Relaxed structures from a DFT study of these cases:
- the reaction La(NH3)* + NH3(g) → La(NH3)2* at a top La atom (originally bonded to 8 Cl) on LaCl3(10-10)
- the reaction La(NH3)2* + 3 Cl* → La vacancy + LaCl3(NH3)2(g) at a top La atom (originally bonded to 8 Cl) on LaCl3(10-10)
- the reaction La* + 3 Cl* → La vacancy + LaCl3(g) at a top La atom (originally bonded to 8 Cl) on LaCl3(10-10)
- the reaction La* + 3 Cl* + 2 NH3(g) → La vacancy + LaCl3(NH3)2(g) at a top La atom (originally bonded to 8 Cl) on LaCl3(10-10)
- the etch reaction LaCl3(s) + 2 NH3(g) → LaCl3(NH3)2(g) of bulk LaCl3 (P63/m)
- a top La atom (originally bonded to 8 Cl) carrying 1 NH3 on LaCl3(10-10)
- a top La atom (originally bonded to 8 Cl) carrying 2 NH3 on LaCl3(10-10)

They can include metastable forms and reference structures, such as a clean host or a free molecule. Learned potentials proposed many of the starting structures, and made any amorphous part.

A slab (72 Cl, 6 H, 24 La and 2 N atoms), relaxed in r2SCAN+rVV10 with the first 24 atoms held:
104
Lattice="14.9225 0 0 7.4612 13.1115 0 0 0 32.5" pbc="T T F"
Cl 4.605 1.092 6.001
Cl 12.065 1.092 6
Cl 4.604 5.463 6
Cl 12.065 5.463 6
Cl 12.065 9.834 6
Cl 19.526 9.833 6.001
Cl 1.692 1.092 7.381
Cl 9.152 1.092 7.381
Cl 9.153 5.463 7.381
Cl 16.614 5.463 7.381
Cl 9.153 9.833 7.381
Cl 16.614 9.833 7.381
La 3.735 3.277 7.649
La 11.196 3.277 7.649
La 11.196 7.648 7.649
La 18.657 7.647 7.649
La 11.196 12.018 7.649
La 18.657 12.018 7.649
Cl 6.613 3.278 7.957
Cl 14.074 3.277 7.956
Cl 6.613 7.648 7.957
Cl 14.074 7.648 7.956
Cl 14.074 12.018 7.957
Cl 21.535 12.018 7.956
Cl 4.503 1.097 9.486
Cl 11.953 1.092 9.478
Cl 4.503 5.458 9.484
Cl 11.954 5.465 9.478
Cl 11.957 9.84 9.486
Cl 19.419 9.824 9.488
La 7.438 1.101 9.776
La 14.88 1.099 9.768
La 7.44 5.455 9.779
La 14.881 5.46 9.769
La 7.425 9.828 9.763
La 14.89 9.834 9.763
Cl 1.927 3.278 9.972
Cl 9.407 3.279 9.971
Cl 9.4 7.642 9.975
Cl 16.853 7.641 9.971
Cl 9.388 12.027 9.971
Cl 16.861 12.021 9.973
Cl 6.313 3.281 11.399
Cl 13.705 3.28 11.38
Cl 6.307 7.613 11.386
Cl 13.73 7.652 11.37
Cl 13.76 12.04 11.376
Cl 21.178 12.021 11.364
Cl 8.616 9.842 12.446
Cl 1.112 1.121 12.475
Cl 8.67 1.118 12.501
Cl 8.673 5.429 12.521
Cl 16.041 5.443 12.472
Cl 16.094 9.823 12.457
Cl 20.423 9.778 13.824
Cl 12.971 9.869 13.836
Cl 5.526 1.117 13.88
Cl 12.928 1.077 13.916
Cl 5.537 5.434 13.909
Cl 12.928 5.495 13.901
La 7.439 12.017 14.04
La 7.509 3.274 14.136
La 14.845 3.288 14.107
La 7.502 7.642 14.094
La 14.906 7.644 14.067
La 14.953 12.012 14.066
Cl 17.852 7.58 14.329
Cl 10.38 12.09 14.316
Cl 2.903 3.279 14.367
Cl 10.407 7.721 14.365
Cl 17.878 11.971 14.418
Cl 10.349 3.274 14.774
Cl 8.274 9.876 15.84
Cl 8.276 0.998 15.911
Cl 0.765 1.095 15.914
Cl 15.714 5.462 15.901
Cl 15.741 9.809 15.868
Cl 8.302 5.519 15.991
La 18.621 9.728 16.15
La 3.681 1.114 16.17
La 3.683 5.437 16.192
La 11.156 9.935 16.153
La 11.239 0.929 16.383
La 11.207 5.672 16.355
Cl 5.758 3.262 16.515
Cl 13.127 3.325 16.494
Cl 5.739 7.629 16.473
Cl 13.223 7.764 16.489
Cl 20.684 11.854 16.452
Cl 13.194 12.045 16.464
Cl 17.732 7.579 17.844
Cl 10.256 12.109 17.839
Cl 2.812 3.267 17.858
Cl 10.253 7.982 17.869
Cl 17.787 11.738 17.962
H 13.737 0.992 18.249
H 8.894 2.01 18.204
N 9.865 1.836 18.445
N 12.764 1.06 18.539
H 10.226 2.705 18.846
Cl 11.086 4.747 18.853
H 12.675 1.944 19.033
H 12.599 0.303 19.196
H 9.852 1.123 19.167

A slab (72 Cl, 6 H, 24 La and 2 N atoms), relaxed in r2SCAN+rVV10 with the first 24 atoms held:
104
Lattice="14.9225 0 0 7.4612 13.1115 0 0 0 32.5" pbc="T T F"
Cl 4.605 1.092 6.001
Cl 12.065 1.092 6
Cl 4.604 5.463 6
Cl 12.065 5.463 6
Cl 12.065 9.834 6
Cl 19.526 9.833 6.001
Cl 1.692 1.092 7.381
Cl 9.152 1.092 7.381
Cl 9.153 5.463 7.381
Cl 16.614 5.463 7.381
Cl 9.153 9.833 7.381
Cl 16.614 9.833 7.381
La 3.735 3.277 7.649
La 11.196 3.277 7.649
La 11.196 7.648 7.649
La 18.657 7.647 7.649
La 11.196 12.018 7.649
La 18.657 12.018 7.649
Cl 6.613 3.278 7.957
Cl 14.074 3.277 7.956
Cl 6.613 7.648 7.957
Cl 14.074 7.648 7.956
Cl 14.074 12.018 7.957
Cl 21.535 12.018 7.956
Cl 4.502 1.092 9.485
Cl 11.952 1.092 9.474
Cl 4.5 5.458 9.484
Cl 11.956 5.467 9.485
Cl 11.961 9.838 9.484
Cl 19.417 9.829 9.485
La 7.435 1.092 9.776
La 14.882 1.092 9.771
La 7.434 5.457 9.768
La 14.884 5.458 9.768
La 7.423 9.838 9.768
La 14.895 9.839 9.768
Cl 1.93 3.273 9.971
Cl 9.401 3.274 9.971
Cl 16.856 7.646 9.973
Cl 9.394 7.65 9.973
Cl 9.391 12.023 9.971
Cl 16.862 12.022 9.971
Cl 6.301 3.27 11.389
Cl 13.716 3.263 11.374
Cl 6.287 7.63 11.375
Cl 13.748 7.666 11.375
Cl 13.762 12.026 11.389
Cl 21.177 12.033 11.375
Cl 1.129 1.092 12.483
Cl 8.653 1.092 12.503
Cl 8.657 5.444 12.481
Cl 16.059 5.438 12.46
Cl 8.597 9.858 12.46
Cl 16.119 9.852 12.481
Cl 12.947 5.479 13.834
Cl 20.408 9.817 13.835
Cl 5.522 1.093 13.892
Cl 5.521 5.435 13.87
Cl 12.983 9.861 13.869
Cl 12.942 1.092 13.99
La 7.5 3.28 14.1
La 14.873 3.258 14.089
La 14.94 7.645 14.062
La 7.478 7.651 14.062
La 7.411 12.039 14.09
La 14.961 12.016 14.1
Cl 17.867 7.583 14.323
Cl 10.405 7.713 14.322
Cl 2.919 3.251 14.361
Cl 10.38 12.045 14.36
Cl 10.381 3.22 14.588
Cl 17.842 12.075 14.588
Cl 0.802 1.092 15.941
Cl 8.295 5.504 15.892
Cl 15.732 5.455 15.876
Cl 8.27 9.842 15.876
Cl 15.757 9.792 15.892
Cl 8.223 1.091 15.962
La 3.691 1.092 16.182
La 3.691 5.425 16.173
La 11.193 5.566 16.167
La 18.654 9.73 16.169
La 11.152 9.871 16.172
Cl 5.745 3.282 16.495
Cl 13.201 3.349 16.484
Cl 5.757 7.607 16.454
Cl 13.218 7.689 16.454
Cl 20.661 11.949 16.485
Cl 13.204 12.013 16.492
La 11.089 1.092 16.619
Cl 17.758 7.542 17.844
Cl 10.296 7.753 17.842
Cl 2.819 3.251 17.862
Cl 10.28 12.045 17.862
Cl 10.476 3.782 18.138
Cl 17.938 11.514 18.14
H 13.648 1.11 18.36
H 8.835 0.264 18.712
N 9.417 1.094 18.734
N 12.687 1.096 18.692
H 8.818 1.912 18.696
H 12.583 0.265 19.266
H 12.564 1.919 19.274
H 9.872 1.109 19.64

A slab (72 Cl, 6 H, 24 La and 2 N atoms), relaxed in r2SCAN+rVV10 with the first 24 atoms held:
104
Lattice="14.9225 0 0 7.4612 13.1115 0 0 0 32.5" pbc="T T F"
Cl 4.605 1.092 6.001
Cl 12.065 1.092 6
Cl 4.604 5.463 6
Cl 12.065 5.463 6
Cl 12.065 9.834 6
Cl 19.526 9.833 6.001
Cl 1.692 1.092 7.381
Cl 9.152 1.092 7.381
Cl 9.153 5.463 7.381
Cl 16.614 5.463 7.381
Cl 9.153 9.833 7.381
Cl 16.614 9.833 7.381
La 3.735 3.277 7.649
La 11.196 3.277 7.649
La 11.196 7.648 7.649
La 18.657 7.647 7.649
La 11.196 12.018 7.649
La 18.657 12.018 7.649
Cl 6.613 3.278 7.957
Cl 14.074 3.277 7.956
Cl 6.613 7.648 7.957
Cl 14.074 7.648 7.956
Cl 14.074 12.018 7.957
Cl 21.535 12.018 7.956
Cl 4.503 1.092 9.486
Cl 11.953 1.092 9.473
Cl 4.499 5.458 9.484
Cl 11.956 5.466 9.485
Cl 11.961 9.837 9.484
Cl 19.418 9.829 9.485
La 7.434 1.092 9.776
La 14.882 1.092 9.771
La 7.434 5.457 9.768
La 14.884 5.458 9.768
La 7.423 9.838 9.768
La 14.895 9.839 9.768
Cl 1.93 3.273 9.971
Cl 9.401 3.274 9.971
Cl 9.395 7.65 9.972
Cl 16.856 7.646 9.973
Cl 9.392 12.023 9.971
Cl 16.863 12.022 9.971
Cl 6.3 3.27 11.388
Cl 13.716 3.262 11.374
Cl 6.287 7.629 11.375
Cl 13.747 7.666 11.376
Cl 13.763 12.025 11.389
Cl 21.178 12.033 11.375
Cl 1.131 1.092 12.483
Cl 8.652 1.091 12.503
Cl 8.658 5.444 12.481
Cl 16.059 5.438 12.459
Cl 8.598 9.858 12.46
Cl 16.118 9.853 12.481
Cl 12.948 5.478 13.833
Cl 20.41 9.817 13.834
Cl 5.521 1.091 13.892
Cl 5.522 5.436 13.868
Cl 12.982 9.862 13.871
Cl 12.943 1.093 13.989
La 7.499 3.28 14.098
La 14.873 3.257 14.089
La 14.94 7.645 14.062
La 7.48 7.651 14.063
La 7.411 12.038 14.09
La 14.961 12.017 14.101
Cl 17.867 7.583 14.32
Cl 10.406 7.712 14.324
Cl 2.919 3.252 14.359
Cl 10.381 12.045 14.362
Cl 10.38 3.22 14.589
Cl 17.842 12.077 14.589
Cl 0.803 1.092 15.94
Cl 8.296 5.501 15.893
Cl 15.732 5.455 15.876
Cl 8.271 9.841 15.877
Cl 15.755 9.792 15.893
Cl 8.223 1.094 15.961
La 3.69 1.093 16.183
La 3.69 5.425 16.172
La 11.194 5.564 16.168
La 18.654 9.73 16.167
La 11.152 9.871 16.175
Cl 5.741 3.283 16.492
Cl 13.201 3.347 16.484
Cl 5.756 7.607 16.453
Cl 13.218 7.69 16.454
Cl 20.662 11.947 16.484
Cl 13.207 12.016 16.498
La 11.087 1.091 16.624
Cl 17.758 7.543 17.842
Cl 10.296 7.751 17.844
Cl 2.814 3.252 17.862
Cl 10.278 12.045 17.862
Cl 10.476 3.776 18.138
Cl 17.941 11.514 18.14
H 13.652 1.094 18.347
H 8.766 0.292 18.644
N 9.406 1.074 18.732
N 12.694 1.089 18.688
H 8.867 1.933 18.751
H 12.589 0.258 19.263
H 12.583 1.912 19.271
H 9.852 0.978 19.639

A slab (72 Cl, 6 H, 24 La and 2 N atoms), relaxed in r2SCAN+rVV10 with the first 24 atoms held:
104
Lattice="14.9225 0 0 7.4612 13.1115 0 0 0 32.5" pbc="T T F"
Cl 4.605 1.092 6.001
Cl 12.065 1.092 6
Cl 4.604 5.463 6
Cl 12.065 5.463 6
Cl 12.065 9.834 6
Cl 19.526 9.833 6.001
Cl 1.692 1.092 7.381
Cl 9.152 1.092 7.381
Cl 9.153 5.463 7.381
Cl 16.614 5.463 7.381
Cl 9.153 9.833 7.381
Cl 16.614 9.833 7.381
La 3.735 3.277 7.649
La 11.196 3.277 7.649
La 11.196 7.648 7.649
La 18.657 7.647 7.649
La 11.196 12.018 7.649
La 18.657 12.018 7.649
Cl 6.613 3.278 7.957
Cl 14.074 3.277 7.956
Cl 6.613 7.648 7.957
Cl 14.074 7.648 7.956
Cl 14.074 12.018 7.957
Cl 21.535 12.018 7.956
Cl 4.502 1.097 9.486
Cl 11.953 1.092 9.478
Cl 4.503 5.458 9.483
Cl 11.955 5.465 9.478
Cl 11.957 9.84 9.486
Cl 19.419 9.823 9.488
La 7.438 1.101 9.775
La 14.88 1.1 9.767
La 7.44 5.455 9.78
La 14.881 5.459 9.77
La 7.425 9.828 9.763
La 14.889 9.833 9.764
Cl 1.927 3.279 9.972
Cl 9.407 3.279 9.971
Cl 9.401 7.642 9.974
Cl 16.853 7.64 9.971
Cl 9.387 12.027 9.971
Cl 16.861 12.021 9.973
Cl 6.313 3.282 11.399
Cl 13.705 3.281 11.383
Cl 6.308 7.612 11.387
Cl 13.729 7.65 11.371
Cl 13.76 12.04 11.375
Cl 21.178 12.022 11.364
Cl 8.618 9.841 12.444
Cl 1.114 1.124 12.471
Cl 8.672 1.119 12.499
Cl 8.674 5.428 12.524
Cl 16.04 5.443 12.475
Cl 16.095 9.821 12.457
Cl 20.424 9.777 13.823
Cl 12.973 9.867 13.833
Cl 5.528 1.119 13.878
Cl 12.928 1.08 13.919
Cl 5.54 5.435 13.913
Cl 12.929 5.49 13.914
La 7.444 12.019 14.034
La 7.511 3.273 14.135
La 14.848 3.286 14.112
La 7.504 7.643 14.096
La 14.905 7.643 14.069
La 14.954 12.011 14.063
Cl 17.851 7.581 14.331
Cl 10.384 12.091 14.309
Cl 2.906 3.284 14.367
Cl 10.407 7.719 14.368
Cl 17.881 11.972 14.416
Cl 10.349 3.277 14.784
Cl 8.276 9.88 15.835
Cl 8.277 0.988 15.905
Cl 0.77 1.095 15.907
Cl 15.714 5.462 15.906
Cl 15.741 9.812 15.868
Cl 8.302 5.517 16
La 18.618 9.733 16.148
La 11.157 9.938 16.149
La 3.681 1.115 16.168
La 3.685 5.44 16.194
La 11.242 0.932 16.388
La 11.208 5.679 16.371
Cl 20.688 11.85 16.442
Cl 5.762 3.261 16.516
Cl 13.126 3.313 16.512
Cl 5.739 7.634 16.474
Cl 13.224 7.77 16.493
Cl 13.194 12.046 16.461
Cl 17.732 7.585 17.844
Cl 10.256 12.111 17.836
Cl 2.815 3.27 17.857
Cl 10.246 7.998 17.868
H 8.946 2.374 18.032
Cl 17.782 11.76 17.959
N 9.822 1.971 18.352
N 12.682 0.974 18.634
H 13.399 1.692 18.565
H 13.157 0.084 18.745
H 10.289 2.71 18.88
Cl 11.12 4.805 18.879
H 9.567 1.214 18.981
H 12.177 1.149 19.496

A molecule (3 Cl, 6 H, 1 La and 2 N atoms), relaxed in r2SCAN+rVV10:
12
pbc="F F F"
La 0.062 0.155 -0.494
Cl 0.373 0.948 -2.981
Cl -1.664 -1.767 0.109
Cl 1.465 1.27 1.461
N -1.882 1.728 0.458
H -1.511 2.207 1.273
H -2.63 1.12 0.777
H -2.301 2.432 -0.14
N 1.849 -1.816 -0.187
H 2.452 -1.551 0.585
H 2.449 -2.082 -0.96
H 1.337 -2.645 0.097
